Relaxed structures: I4/mmm Cs2HgO2(001) on F-43m InP(110)

4 cells of Cs2HgO2(001) on 3 of InP(110), with [1-10] along [001]; the film is strained by +1.3% and −4.5% in the plane and +1.8% along its normal. The learned potential PET-MAD placed the film on the substrate, for up to three pairs of terminations. DFT then relaxed up to 6 Å on each side of the interface, with the rest of the substrate held and the rest of the film rigid, and the same atoms of each slab alone.

The interface (24 Cs, 12 Hg, 33 In, 24 O and 33 P atoms), relaxed in r2SCAN+rVV10:
126
Lattice="0 5.886 0 -12.4861 0 0 0 0 60.48" pbc="T T F"
P -10.407 4.235 7.928
P -6.245 4.235 7.928
P -2.083 4.235 7.928
In -8.327 5.468 8.589
In -4.165 5.468 8.589
In -0.003 5.468 8.589
In -10.403 2.93 10.148
In -6.24 2.93 10.148
In -2.079 2.93 10.148
P -12.484 1.466 10.248
P -8.322 1.466 10.248
P -4.16 1.466 10.248
P -10.404 4.383 12.282
P -6.242 4.383 12.282
P -2.08 4.383 12.282
In -12.484 5.865 12.342
In -8.322 5.865 12.342
In -4.16 5.865 12.342
P -8.324 1.472 14.388
P -4.162 1.472 14.388
P 0 1.472 14.388
In -10.405 2.943 14.388
In -6.243 2.943 14.388
In -2.081 2.943 14.388
In -8.324 0 16.469
In -4.162 0 16.469
In 0 0 16.469
P -10.405 4.415 16.469
P -6.243 4.415 16.469
P -2.081 4.415 16.469
P -8.324 1.472 18.55
P -4.162 1.472 18.55
P 0 1.472 18.55
In -10.405 2.943 18.55
In -6.243 2.943 18.55
In -2.081 2.943 18.55
In -8.324 0 20.631
In -4.162 0 20.631
In 0 0 20.631
P -10.405 4.415 20.631
P -6.243 4.415 20.631
P -2.081 4.415 20.631
P -8.324 1.472 22.712
P -4.162 1.472 22.712
P 0 1.472 22.712
In -10.405 2.943 22.712
In -6.243 2.943 22.712
In -2.081 2.943 22.712
P -10.411 4.382 24.822
P -6.246 4.382 24.823
P -2.088 4.383 24.822
In -8.329 5.859 24.763
In -4.168 5.864 24.771
In -0.006 5.86 24.765
P -8.331 1.473 26.847
P -4.171 1.458 26.87
P -0.011 1.469 26.853
In -10.415 2.95 26.969
In -6.246 2.947 26.966
In -2.095 2.945 26.963
In -8.331 5.461 28.485
In -4.172 5.459 28.542
In -0.012 5.456 28.497
P -10.411 4.248 29.185
P -6.258 4.226 29.193
P -2.088 4.219 29.193
Cs -4.344 2.654 32.431
Cs -10.593 2.611 32.569
Cs -7.474 5.529 32.593
Cs -1.226 5.539 32.617
O -4.341 5.574 33.13
O -7.445 2.599 33.193
O -1.236 2.607 33.201
O -10.581 5.547 33.187
Hg -7.469 2.601 35.147
Hg -10.6 5.552 35.143
Hg -4.36 5.568 35.09
Hg -1.249 2.605 35.155
O -7.496 2.607 37.116
O -1.256 2.608 37.124
O -10.62 5.553 37.111
O -4.376 5.556 37.061
Cs -10.613 2.609 37.56
Cs -4.369 2.609 37.56
Cs -7.491 5.552 37.56
Cs -1.248 5.552 37.56
Cs -7.492 2.609 40.048
Cs -1.249 2.609 40.048
Cs -10.614 5.552 40.048
Cs -4.371 5.552 40.048
O -10.615 2.608 40.53
O -4.372 2.608 40.53
O -7.494 5.551 40.53
O -1.251 5.551 40.53
Hg -10.616 2.608 42.515
Hg -4.372 2.608 42.515
Hg -7.494 5.551 42.515
Hg -1.251 5.551 42.515
O -10.616 2.608 44.5
O -4.373 2.608 44.5
O -7.495 5.551 44.5
O -1.252 5.551 44.5
Cs -7.491 2.609 44.982
Cs -1.248 2.609 44.982
Cs -10.613 5.552 44.982
Cs -4.369 5.552 44.982
Cs -10.614 2.609 47.47
Cs -4.371 2.609 47.47
Cs -7.492 5.552 47.47
Cs -1.249 5.552 47.47
O -7.494 2.608 47.953
O -1.251 2.608 47.953
O -10.615 5.551 47.953
O -4.372 5.551 47.953
Hg -7.491 2.61 49.922
Hg -1.248 2.61 49.922
Hg -10.612 5.553 49.922
Hg -4.369 5.553 49.922
O -7.485 2.613 51.886
O -1.242 2.613 51.886
O -10.607 5.556 51.886
O -4.364 5.556 51.886
Cs -10.608 2.613 52.514
Cs -4.365 2.613 52.514
Cs -7.486 5.556 52.514
Cs -1.243 5.556 52.514

The strained slab of I4/mmm Cs2HgO2(001) alone (24 Cs, 12 Hg and 24 O atoms), relaxed in r2SCAN+rVV10:
60
Lattice="0 5.886 0 -12.4861 0 0 0 0 33.6" pbc="T T F"
Cs -10.608 2.615 6.876
Cs -4.367 2.615 6.876
Cs -7.488 5.558 6.875
Cs -1.246 5.558 6.876
O -7.484 2.616 7.429
O -1.242 2.616 7.429
O -10.605 5.559 7.429
O -4.364 5.559 7.429
Hg -7.493 2.611 9.396
Hg -1.25 2.611 9.395
Hg -10.615 5.554 9.395
Hg -4.372 5.554 9.395
O -7.502 2.607 11.362
O -1.259 2.607 11.361
O -10.624 5.55 11.361
O -4.381 5.55 11.362
Cs -10.617 2.607 11.855
Cs -4.374 2.607 11.855
Cs -7.495 5.55 11.855
Cs -1.252 5.55 11.855
Cs -7.497 2.607 14.343
Cs -1.254 2.607 14.343
Cs -10.618 5.55 14.343
Cs -4.375 5.55 14.343
O -10.62 2.606 14.826
O -4.377 2.606 14.826
O -7.498 5.549 14.826
O -1.255 5.549 14.826
Hg -10.62 2.606 16.811
Hg -4.377 2.606 16.811
Hg -7.498 5.549 16.811
Hg -1.255 5.549 16.811
O -10.621 2.606 18.796
O -4.378 2.606 18.796
O -7.499 5.549 18.796
O -1.256 5.549 18.796
Cs -7.495 2.607 19.278
Cs -1.252 2.607 19.278
Cs -10.617 5.55 19.278
Cs -4.374 5.55 19.278
Cs -10.618 2.607 21.766
Cs -4.375 2.607 21.766
Cs -7.497 5.55 21.766
Cs -1.254 5.55 21.766
O -7.498 2.606 22.249
O -1.255 2.606 22.249
O -10.62 5.549 22.249
O -4.377 5.549 22.249
Hg -7.495 2.608 24.217
Hg -1.252 2.608 24.217
Hg -10.617 5.551 24.217
Hg -4.373 5.551 24.217
O -7.489 2.611 26.182
O -1.246 2.611 26.182
O -10.611 5.554 26.182
O -4.368 5.554 26.182
Cs -10.612 2.611 26.81
Cs -4.369 2.611 26.81
Cs -7.491 5.554 26.81
Cs -1.248 5.554 26.81
